Relaxed crystal structures

Cu2AlO2 (P-3m1), relaxed in r2SCAN:
{"group": "P-3m1", "cell": {"a": 2.787, "c": 7.696}, "sites": [["Al", "1a", 0, 0, 0], ["O", "2d", "1/3", "2/3", 0.1274], ["Cu", "2d", "1/3", "2/3", 0.3778]]}

Cu7NiO4 (R-3m), relaxed in r2SCAN:
{"group": "R-3m", "cell": {"a": 5.726, "c": 15.873}, "sites": [["Ni", "3a", 0, 0, 0], ["Cu", "3b", 0, 0, 0.5], ["Cu", "9d", 0.5, 0, 0.5], ["Cu", "9e", 0.5, 0, 0], ["O", "6c", 0, 0, 0.117], ["O", "6c", 0, 0, 0.3835]]}

Ti2Cu2O (P-3m1), relaxed in r2SCAN:
{"group": "P-3m1", "cell": {"a": 2.888, "c": 8.521}, "sites": [["O", "1a", 0, 0, 0], ["Ti", "2d", "1/3", "2/3", 0.1503], ["Cu", "2d", "1/3", "2/3", 0.6113]]}

Ti6Cu8O3 (P-3), relaxed in r2SCAN:
{"group": "P-3", "cell": {"a": 5.156, "c": 8.791}, "sites": [["O", "1a", 0, 0, 0], ["O", "2d", "1/3", "2/3", -0.0092], ["Ti", "6g", 0.3306, -0.0124, 0.1375], ["Cu", "2d", "1/3", "2/3", 0.3775], ["Cu", "6g", 0.3366, 0.2108, 0.3843]]}

Ti2Cu12O (P-3), relaxed in r2SCAN:
{"group": "P-3", "cell": {"a": 5.079, "c": 23.408}, "sites": [["O", "1a", 0, 0, 0], ["O", "2d", "1/3", "2/3", 0.0034], ["Ti", "6g", 0.3436, 0.0126, 0.0534], ["Cu", "2d", "2/3", "1/3", 0.1456], ["Cu", "6g", 0.6673, 0.864, 0.1481], ["Cu", "2c", 0, 0, 0.2365], ["Cu", "6g", 0.4934, 0.0018, 0.2365], ["Cu", "2d", "1/3", "2/3", 0.3241], ["Cu", "6g", 0.3332, 0.1676, 0.3245], ["Cu", "2d", "2/3", "1/3", 0.4122], ["Cu", "6g", 0.6664, 0.8335, 0.4121], ["Cu", "1b", 0, 0, 0.5], ["Cu", "3f", 0.5, 0, 0.5]]}

Ti3Cu16O (P-3), relaxed in r2SCAN:
{"group": "P-3", "cell": {"a": 5.076, "c": 21.335}, "sites": [["O", "2d", "1/3", "2/3", -0.0028], ["Ti", "6g", 0.3371, -0.009, 0.0566], ["Cu", "2d", "1/3", "2/3", 0.1586], ["Cu", "6g", 0.3338, 0.1946, 0.1616], ["Cu", "2d", "2/3", "1/3", 0.2587], ["Cu", "6g", 0.6651, 0.8258, 0.2587], ["Cu", "2c", 0, 0, 0.355], ["Cu", "6g", 0.5016, 0.0003, 0.3553], ["Cu", "2d", "1/3", "2/3", 0.4517], ["Cu", "6g", 0.3332, 0.1665, 0.4517]]}

Ti4Cu15O (P-3), relaxed in r2SCAN:
{"group": "P-3", "cell": {"a": 5.132, "c": 21.387}, "sites": [["O", "2d", "1/3", "2/3", 0], ["Ti", "6g", 0.3242, -0.0006, 0.055], ["Ti", "2c", 0, 0, 0.1615], ["Cu", "6g", 0.5226, 0.0028, 0.1611], ["Cu", "2d", "1/3", "2/3", 0.258], ["Cu", "6g", 0.3375, 0.1632, 0.2615], ["Cu", "2c", 0, 0, 0.3566], ["Cu", "6g", 0.5006, -0.0015, 0.3568], ["Cu", "2d", "2/3", "1/3", 0.4521], ["Cu", "6g", 0.6665, 0.833, 0.4523]]}

Ti4Cu15O (P-3), no spin, relaxed in r2SCAN:
{"group": "P-3", "cell": {"a": 5.142, "c": 21.247}, "sites": [["O", "2d", "1/3", "2/3", 0.0005], ["Ti", "6g", 0.3271, 0.0011, 0.0536], ["Cu", "2c", 0, 0, 0.1571], ["Cu", "6g", 0.5359, 0.0066, 0.1575], ["Ti", "2d", "1/3", "2/3", 0.2548], ["Cu", "6g", 0.3348, 0.1634, 0.2577], ["Cu", "2c", 0, 0, 0.3537], ["Cu", "6g", 0.5015, 0.0017, 0.3563], ["Cu", "2d", "2/3", "1/3", 0.4533], ["Cu", "6g", 0.6692, 0.8344, 0.4515]]}

Cu18BeO (R3m), relaxed in r2SCAN:
{"group": "R3m", "cell": {"a": 2.552, "c": 122.11}, "sites": [["Cu", "3a", 0, 0, 0], ["Cu", "3a", 0, 0, 0.3499], ["Cu", "3a", 0, 0, 0.7], ["Cu", "3a", 0, 0, 0.0501], ["Cu", "3a", 0, 0, 0.4002], ["Cu", "3a", 0, 0, 0.7503], ["Cu", "3a", 0, 0, 0.1005], ["Cu", "3a", 0, 0, 0.4506], ["Cu", "3a", 0, 0, 0.8007], ["Cu", "3a", 0, 0, 0.1508], ["Cu", "3a", 0, 0, 0.5009], ["Cu", "3a", 0, 0, 0.8511], ["Cu", "3a", 0, 0, 0.2012], ["Cu", "3a", 0, 0, 0.5513], ["Cu", "3a", 0, 0, 0.9014], ["Cu", "3a", 0, 0, 0.2516], ["Cu", "3a", 0, 0, 0.6016], ["Cu", "3a", 0, 0, 0.9515], ["O", "3a", 0, 0, 0.9757], ["Be", "3a", 0, 0, 0.6424]]}

Cu28SiO4 (P-43m), relaxed in r2SCAN:
{"group": "P-43m", "cell": {"a": 7.319}, "sites": [["Si", "1a", 0, 0, 0], ["O", "4e", 0.8735, 0.8735, 0.8735], ["Cu", "12i", 0.1309, 0.1309, 0.6034], ["Cu", "12i", 0.3773, 0.3773, 0.1277], ["Cu", "4e", 0.6222, 0.6222, 0.6222]]}

Cu13BeO (P-3m1), relaxed in r2SCAN:
{"group": "P-3m1", "cell": {"a": 2.556, "c": 60.336}, "sites": [["Be", "2d", "1/3", "2/3", 0.0246], ["O", "2d", "2/3", "1/3", 0.0244], ["Cu", "2d", "2/3", "1/3", 0.0752], ["Cu", "2d", "1/3", "2/3", 0.1088], ["Cu", "2d", "2/3", "1/3", 0.1429], ["Cu", "2d", "1/3", "2/3", 0.1771], ["Cu", "2d", "2/3", "1/3", 0.2111], ["Cu", "2c", 0, 0, 0.2451], ["Cu", "2d", "1/3", "2/3", 0.2791], ["Cu", "2d", "2/3", "1/3", 0.3131], ["Cu", "2c", 0, 0, 0.347], ["Cu", "2d", "1/3", "2/3", 0.3811], ["Cu", "2d", "2/3", "1/3", 0.415], ["Cu", "2c", 0, 0, 0.449], ["Cu", "2d", "1/3", "2/3", 0.483]]}
